Relaxed structures from a DFT study of the reaction MoCl4* + H2 → MoHCl3* + HCl on TiN(111), with a full layer of O in the places of the next N, and H on one O in three, carrying the product of O-H* + MoCl5 → O-MoCl4* + HCl

They can include metastable forms and reference structures, such as a clean host or a free molecule. Learned potentials proposed many of the starting structures, and made any amorphous part.

A slab (Cl4H5MoN36O24Ti48, net moment 2.2 μB), relaxed in r2SCAN+rVV10 with the first 48 atoms held:
118
Lattice="10.3475 0 0 -5.1737 8.9612 0 0 0 27.5" pbc="T T F"
O 1.725 0 6
O 6.898 0 6
O -0.862 1.494 6
O 4.312 1.494 6
O 1.725 2.987 6
O 6.898 2.987 6
O -0.862 4.481 6
O 4.312 4.481 6
O -3.449 5.974 6
O 1.725 5.974 6
O -0.862 7.468 6
O 4.312 7.468 6
Ti 3.449 0 6.95
Ti 8.623 0 6.95
Ti 0.862 1.494 6.95
Ti 6.036 1.494 6.95
Ti -1.725 2.987 6.95
Ti 3.449 2.987 6.95
Ti 0.862 4.481 6.95
Ti 6.036 4.481 6.95
Ti -1.725 5.974 6.95
Ti 3.449 5.974 6.95
Ti -4.312 7.468 6.95
Ti 0.862 7.468 6.95
N 0 0 8.17
N 5.174 0 8.17
N 2.587 1.494 8.17
N 7.761 1.494 8.17
N 0 2.987 8.17
N 5.174 2.987 8.17
N -2.587 4.481 8.17
N 2.587 4.481 8.17
N 0 5.974 8.17
N 5.174 5.974 8.17
N -2.587 7.468 8.17
N 2.587 7.468 8.17
Ti 1.725 0 9.389
Ti 6.898 0 9.389
Ti -0.862 1.494 9.389
Ti 4.312 1.494 9.389
Ti 1.725 2.987 9.389
Ti 6.898 2.987 9.389
Ti -0.862 4.481 9.389
Ti 4.312 4.481 9.389
Ti -3.449 5.974 9.389
Ti 1.725 5.974 9.389
Ti -0.862 7.468 9.389
Ti 4.312 7.468 9.389
N 0.859 1.498 10.612
N 6.029 1.494 10.613
N -1.722 2.986 10.61
N 3.443 2.991 10.611
N 0.859 4.482 10.614
N 6.036 4.478 10.612
N -1.719 5.972 10.613
N 3.447 5.98 10.609
N -4.302 7.464 10.612
N 0.866 7.466 10.612
N -1.727 8.956 10.612
N 3.448 8.959 10.613
Ti 2.589 1.486 11.82
Ti 7.75 1.498 11.81
Ti -0.004 2.995 11.848
Ti 5.157 2.989 11.82
Ti -2.585 4.48 11.832
Ti 2.582 4.492 11.836
Ti 0 5.983 11.829
Ti 5.165 5.973 11.829
Ti -2.573 7.449 11.841
Ti -5.167 8.948 11.812
Ti -0.003 8.95 11.846
Ti 2.585 7.471 11.852
N 1.722 0.005 13.065
N -0.862 1.497 13.057
N 4.316 1.507 13.059
N 1.713 2.98 13.058
N 6.904 2.986 13.062
N -0.859 4.474 13.067
N 4.325 4.467 13.061
N -3.445 5.987 13.057
N 1.716 5.972 13.078
N -0.874 7.468 13.068
N 4.299 7.466 13.06
N 1.732 8.95 13.057
Ti 6.074 1.428 14.239
Ti 3.38 2.996 14.246
Ti 6.078 4.548 14.249
Ti -1.695 5.939 14.238
Ti 3.487 5.918 14.248
Ti 0.818 7.471 14.247
Ti 8.653 0.05 14.252
Ti 3.48 0.056 14.26
Ti 0.872 1.495 14.34
Ti 8.615 2.994 14.35
Ti 0.883 4.478 14.289
Ti 5.969 7.475 14.251
O 0.006 0.005 15.236
O 5.169 0.017 15.208
O 2.582 1.49 15.241
O 7.759 1.504 15.236
O -0.013 2.971 15.215
O 2.592 4.478 15.229
O 7.755 4.458 15.228
O 5.18 5.973 15.237
O -2.601 7.481 15.338
O 2.598 7.479 15.341
O 5.176 2.987 15.375
O -0.019 5.991 15.504
H 5.181 2.987 16.341
H -2.603 7.261 16.323
H 2.586 7.263 16.327
Mo -0.018 6.049 17.56
Cl -2.428 6.094 17.851
Cl 2.383 6.116 17.864
Cl -0.044 8.33 18.007
Cl -0.021 3.804 18.068
H -0.41 6.131 19.65
H 0.352 6.053 19.653

A slab (Cl4H5MoN36O24Ti48, net moment 2.4 μB), relaxed in r2SCAN+rVV10 with the first 48 atoms held:
118
Lattice="10.3475 0 0 -5.1737 8.9612 0 0 0 27.5" pbc="T T F"
O 1.725 0 6
O 6.898 0 6
O -0.862 1.494 6
O 4.312 1.494 6
O 1.725 2.987 6
O 6.898 2.987 6
O -0.862 4.481 6
O 4.312 4.481 6
O -3.449 5.974 6
O 1.725 5.974 6
O -0.862 7.468 6
O 4.312 7.468 6
Ti 3.449 0 6.95
Ti 8.623 0 6.95
Ti 0.862 1.494 6.95
Ti 6.036 1.494 6.95
Ti -1.725 2.987 6.95
Ti 3.449 2.987 6.95
Ti 0.862 4.481 6.95
Ti 6.036 4.481 6.95
Ti -1.725 5.974 6.95
Ti 3.449 5.974 6.95
Ti -4.312 7.468 6.95
Ti 0.862 7.468 6.95
N 0 0 8.17
N 5.174 0 8.17
N 2.587 1.494 8.17
N 7.761 1.494 8.17
N 0 2.987 8.17
N 5.174 2.987 8.17
N -2.587 4.481 8.17
N 2.587 4.481 8.17
N 0 5.974 8.17
N 5.174 5.974 8.17
N -2.587 7.468 8.17
N 2.587 7.468 8.17
Ti 1.725 0 9.389
Ti 6.898 0 9.389
Ti -0.862 1.494 9.389
Ti 4.312 1.494 9.389
Ti 1.725 2.987 9.389
Ti 6.898 2.987 9.389
Ti -0.862 4.481 9.389
Ti 4.312 4.481 9.389
Ti -3.449 5.974 9.389
Ti 1.725 5.974 9.389
Ti -0.862 7.468 9.389
Ti 4.312 7.468 9.389
N 8.622 0 10.614
N 0.861 1.499 10.612
N 6.03 1.493 10.612
N -1.721 2.986 10.61
N 3.443 2.99 10.61
N 0.859 4.482 10.614
N 6.035 4.477 10.612
N -1.719 5.972 10.612
N 3.447 5.98 10.609
N -4.302 7.466 10.611
N 0.866 7.466 10.611
N -1.727 8.957 10.611
Ti 2.589 1.486 11.823
Ti 7.748 1.501 11.811
Ti -0.002 2.993 11.849
Ti 5.158 2.984 11.819
Ti -2.584 4.482 11.828
Ti 2.584 4.489 11.832
Ti 0.001 5.985 11.829
Ti 5.169 5.977 11.826
Ti -2.572 7.45 11.839
Ti 2.584 7.473 11.848
Ti -5.167 8.952 11.813
Ti -0.001 8.952 11.846
N 1.72 0.007 13.065
N -0.861 1.501 13.06
N 4.321 1.508 13.06
N 1.713 2.978 13.061
N 6.903 2.981 13.062
N -0.858 4.474 13.07
N 4.322 4.469 13.054
N -3.444 5.99 13.055
N 1.716 5.97 13.077
N -0.874 7.464 13.069
N 4.302 7.465 13.056
N 1.73 8.95 13.057
Ti 3.484 0.049 14.244
Ti 8.654 0.044 14.24
Ti 3.381 2.991 14.242
Ti 6.071 4.544 14.231
Ti -1.695 5.934 14.248
Ti 6.07 1.415 14.251
Ti 0.875 4.488 14.306
Ti 3.486 5.922 14.255
Ti 0.807 7.461 14.255
Ti 5.972 7.474 14.258
Ti 0.876 1.499 14.352
Ti 8.614 2.985 14.355
O 0.007 0.006 15.235
O 5.17 0.003 15.237
O 2.585 1.488 15.241
O 7.758 1.499 15.237
O -0.016 2.976 15.232
O 2.608 4.49 15.214
O 7.742 4.467 15.202
O 5.177 5.971 15.232
O -2.602 7.468 15.328
O 2.608 7.468 15.317
O 5.176 2.987 15.371
O -0.002 5.967 15.464
H 5.179 2.993 16.338
H -2.438 7.528 16.328
H 2.457 7.494 16.328
Mo -0.019 5.907 17.672
Cl 1.56 4.215 17.928
Cl -1.764 4.401 17.943
Cl 1.728 7.577 17.996
Cl -1.579 7.751 17.974
H 0.277 5.628 19.643
H -0.273 6.176 19.653

A slab (Cl4H3MoN36O24Ti48, net moment 2.1 μB), relaxed in r2SCAN+rVV10 with the first 48 atoms held:
116
Lattice="10.3475 0 0 -5.1737 8.9612 0 0 0 27.5" pbc="T T F"
O 1.725 0 6
O 6.898 0 6
O -0.862 1.494 6
O 4.312 1.494 6
O 1.725 2.987 6
O 6.898 2.987 6
O -0.862 4.481 6
O 4.312 4.481 6
O -3.449 5.974 6
O 1.725 5.974 6
O -0.862 7.468 6
O 4.312 7.468 6
Ti 3.449 0 6.95
Ti 8.623 0 6.95
Ti 0.862 1.494 6.95
Ti 6.036 1.494 6.95
Ti -1.725 2.987 6.95
Ti 3.449 2.987 6.95
Ti 0.862 4.481 6.95
Ti 6.036 4.481 6.95
Ti -1.725 5.974 6.95
Ti 3.449 5.974 6.95
Ti -4.312 7.468 6.95
Ti 0.862 7.468 6.95
N 0 0 8.17
N 5.174 0 8.17
N 2.587 1.494 8.17
N 7.761 1.494 8.17
N 0 2.987 8.17
N 5.174 2.987 8.17
N -2.587 4.481 8.17
N 2.587 4.481 8.17
N 0 5.974 8.17
N 5.174 5.974 8.17
N -2.587 7.468 8.17
N 2.587 7.468 8.17
Ti 1.725 0 9.389
Ti 6.898 0 9.389
Ti -0.862 1.494 9.389
Ti 4.312 1.494 9.389
Ti 1.725 2.987 9.389
Ti 6.898 2.987 9.389
Ti -0.862 4.481 9.389
Ti 4.312 4.481 9.389
Ti -3.449 5.974 9.389
Ti 1.725 5.974 9.389
Ti -0.862 7.468 9.389
Ti 4.312 7.468 9.389
N 0.86 1.498 10.611
N 6.029 1.493 10.614
N -1.722 2.986 10.609
N 3.443 2.99 10.612
N 0.86 4.482 10.613
N 6.034 4.477 10.613
N -1.72 5.972 10.612
N 3.448 5.98 10.609
N -4.303 7.465 10.613
N 0.867 7.467 10.612
N -1.728 8.957 10.612
N 3.449 8.96 10.615
Ti 2.588 1.487 11.826
Ti 7.749 1.504 11.81
Ti -0.004 2.992 11.848
Ti 5.156 2.985 11.822
Ti -2.585 4.481 11.831
Ti 2.584 4.492 11.838
Ti 0 5.986 11.822
Ti 5.166 5.975 11.831
Ti -2.57 7.449 11.841
Ti -0.006 8.949 11.849
Ti -5.165 8.95 11.815
Ti 2.585 7.469 11.853
N 1.721 0.004 13.068
N -0.862 1.502 13.063
N 4.32 1.508 13.063
N 1.716 2.975 13.055
N 6.905 2.983 13.067
N -0.864 4.47 13.062
N 4.32 4.47 13.064
N -3.445 5.989 13.055
N 1.721 5.973 13.073
N -0.875 7.466 13.066
N 4.3 7.463 13.062
N 1.731 8.953 13.055
Ti 8.658 0.042 14.244
Ti 3.382 2.995 14.25
Ti 6.073 4.542 14.239
Ti -1.706 5.935 14.223
Ti 0.819 7.467 14.233
Ti 3.485 0.056 14.251
Ti 6.069 1.416 14.252
Ti 0.874 1.498 14.348
Ti 0.889 4.468 14.261
Ti 3.484 5.92 14.274
Ti 5.966 7.475 14.253
Ti 8.615 2.986 14.366
O 0.009 0.007 15.239
O 5.163 0.005 15.23
O 2.583 1.486 15.247
O 7.757 1.499 15.239
O -0.001 2.979 15.223
O 2.59 4.484 15.245
O 7.743 4.478 15.212
O 5.18 5.971 15.24
O 2.609 7.472 15.32
O 5.179 2.985 15.378
O -2.593 7.466 15.368
O 0.007 5.955 15.488
H 5.198 2.985 16.345
H -2.533 7.447 16.349
H 2.369 7.558 16.321
Mo -0.05 5.806 17.481
Cl -1.417 3.96 17.832
Cl 1.377 7.804 17.808
Cl -1.717 7.155 18.337
Cl 1.649 4.699 18.475

A slab (Cl3H4MoN36O24Ti48, net moment 2 μB), relaxed in r2SCAN+rVV10 with the first 48 atoms held:
116
Lattice="10.3475 0 0 -5.1737 8.9612 0 0 0 27.5" pbc="T T F"
O 1.725 0 6
O 6.898 0 6
O -0.862 1.494 6
O 4.312 1.494 6
O 1.725 2.987 6
O 6.898 2.987 6
O -0.862 4.481 6
O 4.312 4.481 6
O -3.449 5.974 6
O 1.725 5.974 6
O -0.862 7.468 6
O 4.312 7.468 6
Ti 3.449 0 6.95
Ti 8.623 0 6.95
Ti 0.862 1.494 6.95
Ti 6.036 1.494 6.95
Ti -1.725 2.987 6.95
Ti 3.449 2.987 6.95
Ti 0.862 4.481 6.95
Ti 6.036 4.481 6.95
Ti -1.725 5.974 6.95
Ti 3.449 5.974 6.95
Ti -4.312 7.468 6.95
Ti 0.862 7.468 6.95
N 0 0 8.17
N 5.174 0 8.17
N 2.587 1.494 8.17
N 7.761 1.494 8.17
N 0 2.987 8.17
N 5.174 2.987 8.17
N -2.587 4.481 8.17
N 2.587 4.481 8.17
N 0 5.974 8.17
N 5.174 5.974 8.17
N -2.587 7.468 8.17
N 2.587 7.468 8.17
Ti 1.725 0 9.389
Ti 6.898 0 9.389
Ti -0.862 1.494 9.389
Ti 4.312 1.494 9.389
Ti 1.725 2.987 9.389
Ti 6.898 2.987 9.389
Ti -0.862 4.481 9.389
Ti 4.312 4.481 9.389
Ti -3.449 5.974 9.389
Ti 1.725 5.974 9.389
Ti -0.862 7.468 9.389
Ti 4.312 7.468 9.389
N 8.622 0.001 10.613
N 0.861 1.497 10.611
N 6.031 1.496 10.613
N -1.723 2.986 10.611
N 3.446 2.989 10.611
N 0.86 4.48 10.612
N 6.034 4.476 10.613
N -1.722 5.971 10.611
N 3.447 5.98 10.61
N -4.304 7.465 10.612
N 0.867 7.467 10.611
N -1.726 8.956 10.612
Ti 2.592 1.486 11.823
Ti 7.749 1.497 11.822
Ti -0.002 2.99 11.847
Ti 5.159 2.987 11.836
Ti 2.588 4.488 11.829
Ti 7.758 4.481 11.831
Ti 0.001 5.982 11.831
Ti 5.17 5.973 11.834
Ti -2.576 7.452 11.84
Ti 2.588 7.476 11.848
Ti -5.168 8.952 11.817
Ti 0.001 8.955 11.843
N 1.72 0.006 13.064
N -0.86 1.499 13.059
N 4.322 1.508 13.063
N 1.717 2.981 13.057
N 6.904 2.986 13.072
N -0.86 4.473 13.063
N 4.322 4.465 13.062
N -3.446 5.988 13.06
N 1.718 5.969 13.073
N -0.876 7.467 13.064
N 4.297 7.467 13.06
N 1.731 8.949 13.063
Ti 3.486 0.062 14.238
Ti 8.657 0.061 14.245
Ti 6.074 1.419 14.248
Ti 3.373 2.993 14.246
Ti 6.079 4.547 14.245
Ti -1.69 5.922 14.24
Ti 3.482 5.906 14.241
Ti 0.793 7.463 14.245
Ti 5.957 7.469 14.247
Ti 0.87 1.492 14.333
Ti 8.613 2.993 14.333
Ti 0.87 4.488 14.296
O 0.007 0.003 15.247
O 0.002 2.978 15.225
O 5.171 5.974 15.247
O 2.584 1.486 15.25
O 7.761 1.501 15.252
O 2.584 4.483 15.254
O 7.756 4.476 15.255
O -2.6 7.473 15.336
O 2.594 7.472 15.342
O -0.004 8.958 15.257
O 5.173 2.986 15.377
O -0.003 5.972 15.374
H 5.175 2.987 16.341
H 2.568 7.344 16.313
H -2.504 7.513 16.312
Mo -0.075 5.913 17.872
Cl -0.845 3.83 18.024
Cl 2.148 6.348 18.098
Cl -1.59 7.586 18.153
H -0.054 5.906 19.528

A slab (Cl3H4MoN36O24Ti48, net moment 2 μB), relaxed in r2SCAN+rVV10 with the first 48 atoms held:
116
Lattice="10.3475 0 0 -5.1737 8.9612 0 0 0 27.5" pbc="T T F"
O 1.725 0 6
O 6.898 0 6
O -0.862 1.494 6
O 4.312 1.494 6
O 1.725 2.987 6
O 6.898 2.987 6
O -0.862 4.481 6
O 4.312 4.481 6
O -3.449 5.974 6
O 1.725 5.974 6
O -0.862 7.468 6
O 4.312 7.468 6
Ti 3.449 0 6.95
Ti 8.623 0 6.95
Ti 0.862 1.494 6.95
Ti 6.036 1.494 6.95
Ti -1.725 2.987 6.95
Ti 3.449 2.987 6.95
Ti 0.862 4.481 6.95
Ti 6.036 4.481 6.95
Ti -1.725 5.974 6.95
Ti 3.449 5.974 6.95
Ti -4.312 7.468 6.95
Ti 0.862 7.468 6.95
N 0 0 8.17
N 5.174 0 8.17
N 2.587 1.494 8.17
N 7.761 1.494 8.17
N 0 2.987 8.17
N 5.174 2.987 8.17
N -2.587 4.481 8.17
N 2.587 4.481 8.17
N 0 5.974 8.17
N 5.174 5.974 8.17
N -2.587 7.468 8.17
N 2.587 7.468 8.17
Ti 1.725 0 9.389
Ti 6.898 0 9.389
Ti -0.862 1.494 9.389
Ti 4.312 1.494 9.389
Ti 1.725 2.987 9.389
Ti 6.898 2.987 9.389
Ti -0.862 4.481 9.389
Ti 4.312 4.481 9.389
Ti -3.449 5.974 9.389
Ti 1.725 5.974 9.389
Ti -0.862 7.468 9.389
Ti 4.312 7.468 9.389
N 8.622 0 10.614
N 0.861 1.498 10.612
N 6.029 1.493 10.615
N -1.723 2.984 10.61
N 3.444 2.989 10.611
N 0.859 4.482 10.612
N 6.035 4.475 10.612
N -1.721 5.971 10.612
N 3.447 5.98 10.608
N -4.303 7.466 10.612
N 0.866 7.468 10.612
N -1.726 8.957 10.613
Ti 2.591 1.487 11.828
Ti 7.749 1.499 11.817
Ti -0.005 2.993 11.848
Ti 5.157 2.986 11.828
Ti -2.585 4.478 11.832
Ti 2.583 4.489 11.834
Ti 0.001 5.985 11.822
Ti 5.169 5.972 11.826
Ti -2.571 7.45 11.84
Ti -5.167 8.952 11.814
Ti 2.585 7.473 11.851
Ti -0.002 8.952 11.853
N 1.722 0.006 13.068
N -0.861 1.501 13.063
N 4.319 1.506 13.069
N 1.716 2.976 13.057
N 6.904 2.984 13.069
N -0.861 4.472 13.063
N 4.324 4.466 13.06
N -3.448 5.987 13.053
N 1.717 5.973 13.07
N -0.874 7.47 13.067
N 4.3 7.468 13.057
N 1.732 8.951 13.061
Ti 3.379 2.995 14.249
Ti 6.078 4.546 14.248
Ti -1.708 5.937 14.218
Ti 3.486 5.916 14.242
Ti 0.817 7.474 14.243
Ti 3.482 0.056 14.264
Ti 8.655 0.054 14.252
Ti 6.069 1.419 14.251
Ti 0.87 1.503 14.345
Ti 0.885 4.472 14.268
Ti 5.967 7.478 14.25
Ti 8.614 2.991 14.352
O 0.006 0.006 15.239
O 2.582 1.492 15.249
O 7.761 1.502 15.246
O -0.012 2.988 15.245
O 2.589 4.482 15.231
O 7.758 4.465 15.235
O 5.179 5.975 15.235
O -2.603 7.478 15.323
O 2.601 7.481 15.327
O -0.006 8.955 15.262
O 5.174 2.99 15.38
O -0.004 5.975 15.472
H 5.175 3.009 16.346
H -2.59 7.251 16.311
H 2.602 7.26 16.314
Mo 0.029 5.947 17.487
Cl -2.332 6.227 17.858
Cl 2.384 6.203 17.863
H 0.031 7.378 18.353
Cl 0.005 4.055 18.685

A slab (Cl3H4MoN36O24Ti48, net moment 2 μB), relaxed in r2SCAN+rVV10 with the first 48 atoms held:
116
Lattice="10.3475 0 0 -5.1737 8.9612 0 0 0 27.5" pbc="T T F"
O 1.725 0 6
O 6.898 0 6
O -0.862 1.494 6
O 4.312 1.494 6
O 1.725 2.987 6
O 6.898 2.987 6
O -0.862 4.481 6
O 4.312 4.481 6
O -3.449 5.974 6
O 1.725 5.974 6
O -0.862 7.468 6
O 4.312 7.468 6
Ti 3.449 0 6.95
Ti 8.623 0 6.95
Ti 0.862 1.494 6.95
Ti 6.036 1.494 6.95
Ti -1.725 2.987 6.95
Ti 3.449 2.987 6.95
Ti 0.862 4.481 6.95
Ti 6.036 4.481 6.95
Ti -1.725 5.974 6.95
Ti 3.449 5.974 6.95
Ti -4.312 7.468 6.95
Ti 0.862 7.468 6.95
N 0 0 8.17
N 5.174 0 8.17
N 2.587 1.494 8.17
N 7.761 1.494 8.17
N 0 2.987 8.17
N 5.174 2.987 8.17
N -2.587 4.481 8.17
N 2.587 4.481 8.17
N 0 5.974 8.17
N 5.174 5.974 8.17
N -2.587 7.468 8.17
N 2.587 7.468 8.17
Ti 1.725 0 9.389
Ti 6.898 0 9.389
Ti -0.862 1.494 9.389
Ti 4.312 1.494 9.389
Ti 1.725 2.987 9.389
Ti 6.898 2.987 9.389
Ti -0.862 4.481 9.389
Ti 4.312 4.481 9.389
Ti -3.449 5.974 9.389
Ti 1.725 5.974 9.389
Ti -0.862 7.468 9.389
Ti 4.312 7.468 9.389
N 8.622 0 10.611
N 0.862 1.497 10.611
N 6.029 1.495 10.614
N -1.722 2.986 10.611
N 3.445 2.989 10.611
N 0.861 4.481 10.614
N 6.033 4.476 10.612
N -1.721 5.971 10.61
N 3.448 5.98 10.611
N -4.304 7.465 10.613
N 0.867 7.468 10.612
N -1.727 8.956 10.613
Ti 2.59 1.488 11.829
Ti 7.747 1.497 11.819
Ti -0.001 2.99 11.848
Ti 5.158 2.987 11.835
Ti 2.589 4.488 11.834
Ti 7.758 4.48 11.829
Ti -0.001 5.983 11.83
Ti 5.17 5.973 11.836
Ti -2.573 7.45 11.841
Ti 2.589 7.475 11.847
Ti -5.168 8.951 11.816
Ti -0.002 8.955 11.845
N 1.721 0.006 13.067
N -0.859 1.499 13.055
N 4.32 1.507 13.067
N 1.717 2.982 13.06
N 6.903 2.984 13.07
N -0.86 4.471 13.061
N 4.323 4.468 13.066
N -3.444 5.986 13.06
N 1.72 5.969 13.073
N -0.878 7.47 13.067
N 4.297 7.464 13.06
N 1.729 8.949 13.06
Ti 8.659 0.058 14.233
Ti 6.075 1.417 14.248
Ti 3.373 2.995 14.248
Ti 6.083 4.548 14.245
Ti -1.686 5.921 14.235
Ti 0.793 7.457 14.241
Ti 5.96 7.476 14.242
Ti 3.488 0.064 14.253
Ti 0.87 1.495 14.334
Ti 8.611 2.989 14.332
Ti 0.872 4.487 14.292
Ti 3.489 5.908 14.254
O 0.004 0.005 15.244
O 7.759 1.495 15.25
O -0.014 2.976 15.226
O 2.581 1.489 15.255
O 2.588 4.491 15.257
O 7.763 4.469 15.257
O 5.181 5.975 15.25
O -2.597 7.471 15.341
O 2.598 7.473 15.339
O -0.003 8.957 15.26
O 5.175 2.986 15.377
O 0.003 5.972 15.375
H 5.179 2.986 16.342
H -2.579 7.347 16.312
H 2.503 7.513 16.313
Mo 0.061 5.906 17.875
Cl 0.812 3.819 18.032
Cl -2.16 6.347 18.106
Cl 1.59 7.559 18.171
H 0.031 5.895 19.531

A slab (Cl4H3MoN36O24Ti48, net moment 2 μB), relaxed in r2SCAN+rVV10 with the first 48 atoms held:
116
Lattice="10.3475 0 0 -5.1737 8.9612 0 0 0 27.5" pbc="T T F"
O 1.725 0 6
O 6.898 0 6
O -0.862 1.494 6
O 4.312 1.494 6
O 1.725 2.987 6
O 6.898 2.987 6
O -0.862 4.481 6
O 4.312 4.481 6
O -3.449 5.974 6
O 1.725 5.974 6
O -0.862 7.468 6
O 4.312 7.468 6
Ti 3.449 0 6.95
Ti 8.623 0 6.95
Ti 0.862 1.494 6.95
Ti 6.036 1.494 6.95
Ti -1.725 2.987 6.95
Ti 3.449 2.987 6.95
Ti 0.862 4.481 6.95
Ti 6.036 4.481 6.95
Ti -1.725 5.974 6.95
Ti 3.449 5.974 6.95
Ti -4.312 7.468 6.95
Ti 0.862 7.468 6.95
N 0 0 8.17
N 5.174 0 8.17
N 2.587 1.494 8.17
N 7.761 1.494 8.17
N 0 2.987 8.17
N 5.174 2.987 8.17
N -2.587 4.481 8.17
N 2.587 4.481 8.17
N 0 5.974 8.17
N 5.174 5.974 8.17
N -2.587 7.468 8.17
N 2.587 7.468 8.17
Ti 1.725 0 9.389
Ti 6.898 0 9.389
Ti -0.862 1.494 9.389
Ti 4.312 1.494 9.389
Ti 1.725 2.987 9.389
Ti 6.898 2.987 9.389
Ti -0.862 4.481 9.389
Ti 4.312 4.481 9.389
Ti -3.449 5.974 9.389
Ti 1.725 5.974 9.389
Ti -0.862 7.468 9.389
Ti 4.312 7.468 9.389
N 0.86 1.498 10.612
N 6.029 1.493 10.615
N -1.723 2.984 10.609
N 3.444 2.99 10.611
N 0.859 4.482 10.613
N 6.036 4.475 10.612
N -1.72 5.972 10.613
N 3.447 5.979 10.609
N -4.302 7.466 10.611
N 0.866 7.467 10.612
N -1.727 8.957 10.612
N 3.448 8.96 10.613
Ti 2.591 1.486 11.825
Ti 7.75 1.498 11.815
Ti 5.157 2.986 11.824
Ti -2.584 4.478 11.832
Ti 2.581 4.49 11.835
Ti 0.001 5.984 11.823
Ti 5.168 5.972 11.824
Ti -2.572 7.451 11.842
Ti -5.167 8.95 11.813
Ti -0.005 2.996 11.851
Ti 2.585 7.473 11.851
Ti -0.003 8.95 11.851
N 1.722 0.007 13.067
N -0.861 1.5 13.062
N 4.318 1.505 13.066
N 1.713 2.979 13.058
N 6.904 2.984 13.066
N -0.86 4.473 13.065
N 4.325 4.466 13.058
N -3.446 5.987 13.053
N 1.716 5.972 13.072
N -0.874 7.469 13.068
N 4.3 7.468 13.056
N 1.732 8.951 13.059
Ti 6.069 1.42 14.248
Ti 3.381 2.995 14.248
Ti 6.079 4.547 14.247
Ti -1.706 5.939 14.222
Ti 3.488 5.919 14.239
Ti 0.822 7.475 14.24
Ti 5.968 7.48 14.25
Ti 3.481 0.057 14.268
Ti 8.654 0.052 14.254
Ti 0.869 1.501 14.339
Ti 0.885 4.47 14.28
Ti 8.616 2.99 14.352
O 0.006 0.005 15.238
O 5.168 0 15.247
O 2.583 1.492 15.246
O 7.76 1.503 15.243
O -0.012 2.987 15.245
O 2.592 4.478 15.224
O 7.755 4.459 15.226
O 5.18 5.974 15.232
O -2.607 7.482 15.324
O 2.602 7.483 15.325
O 5.175 2.99 15.378
O -0.012 5.986 15.506
H 5.177 3.004 16.344
H -2.614 7.23 16.309
H 2.605 7.24 16.312
Mo 0 6.08 17.514
Cl -2.409 6.106 17.789
Cl 2.404 6.125 17.799
Cl -0.015 8.126 18.464
Cl 0 4.153 18.668

A slab (Cl4H5MoN36O24Ti48, net moment 2.4 μB), relaxed in r2SCAN+rVV10 with the first 48 atoms held:
118
Lattice="10.3475 0 0 -5.1737 8.9612 0 0 0 27.5" pbc="T T F"
O 1.725 0 6
O 6.898 0 6
O -0.862 1.494 6
O 4.312 1.494 6
O 1.725 2.987 6
O 6.898 2.987 6
O -0.862 4.481 6
O 4.312 4.481 6
O -3.449 5.974 6
O 1.725 5.974 6
O -0.862 7.468 6
O 4.312 7.468 6
Ti 3.449 0 6.95
Ti 8.623 0 6.95
Ti 0.862 1.494 6.95
Ti 6.036 1.494 6.95
Ti -1.725 2.987 6.95
Ti 3.449 2.987 6.95
Ti 0.862 4.481 6.95
Ti 6.036 4.481 6.95
Ti -1.725 5.974 6.95
Ti 3.449 5.974 6.95
Ti -4.312 7.468 6.95
Ti 0.862 7.468 6.95
N 0 0 8.17
N 5.174 0 8.17
N 2.587 1.494 8.17
N 7.761 1.494 8.17
N 0 2.987 8.17
N 5.174 2.987 8.17
N -2.587 4.481 8.17
N 2.587 4.481 8.17
N 0 5.974 8.17
N 5.174 5.974 8.17
N -2.587 7.468 8.17
N 2.587 7.468 8.17
Ti 1.725 0 9.389
Ti 6.898 0 9.389
Ti -0.862 1.494 9.389
Ti 4.312 1.494 9.389
Ti 1.725 2.987 9.389
Ti 6.898 2.987 9.389
Ti -0.862 4.481 9.389
Ti 4.312 4.481 9.389
Ti -3.449 5.974 9.389
Ti 1.725 5.974 9.389
Ti -0.862 7.468 9.389
Ti 4.312 7.468 9.389
N 0.859 1.498 10.611
N 6.029 1.494 10.612
N -1.722 2.987 10.61
N 3.443 2.99 10.611
N 0.859 4.482 10.613
N 6.036 4.478 10.612
N -1.719 5.971 10.613
N 3.448 5.98 10.609
N -4.303 7.464 10.611
N 0.867 7.465 10.612
N -1.727 8.955 10.611
N 3.448 8.96 10.613
Ti 2.589 1.485 11.819
Ti 7.751 1.498 11.81
Ti -0.002 2.996 11.846
Ti 5.157 2.99 11.821
Ti -2.587 4.481 11.831
Ti 2.584 4.491 11.834
Ti 0 5.982 11.831
Ti 5.166 5.972 11.831
Ti -2.574 7.449 11.839
Ti 2.585 7.473 11.849
Ti 5.18 8.947 11.811
Ti -0.001 8.95 11.842
N 1.722 0.005 13.064
N -0.863 1.495 13.055
N 4.316 1.507 13.056
N 1.714 2.981 13.057
N 6.904 2.987 13.062
N -0.858 4.475 13.069
N 4.324 4.467 13.061
N -3.444 5.987 13.059
N 1.715 5.971 13.08
N -0.875 7.468 13.068
N 4.299 7.466 13.059
N 1.734 8.95 13.056
Ti 6.075 1.428 14.235
Ti 3.378 2.998 14.245
Ti -1.689 5.938 14.246
Ti 3.485 5.919 14.247
Ti 8.651 0.049 14.252
Ti 3.48 0.056 14.259
Ti 0.872 1.492 14.337
Ti 8.614 2.995 14.349
Ti 0.877 4.489 14.307
Ti 6.077 4.549 14.25
Ti 0.81 7.466 14.254
Ti 5.971 7.473 14.251
O 0.005 0.005 15.234
O 5.168 0.018 15.198
O 2.581 1.49 15.237
O 7.758 1.504 15.233
O -0.012 2.967 15.203
O 2.591 4.479 15.232
O 7.755 4.459 15.231
O 5.179 5.974 15.238
O -2.599 7.482 15.338
O 2.596 7.479 15.341
O 5.175 2.984 15.372
O -0.003 5.992 15.463
H 5.18 2.969 16.339
H -2.589 7.272 16.325
H 2.582 7.268 16.327
Mo -0.001 6.08 17.654
Cl -2.398 6.144 17.881
Cl 2.387 6.152 17.891
Cl -0.02 3.776 17.99
Cl -0.024 8.421 17.981
H 0.002 5.722 19.64
H -0.008 6.499 19.631
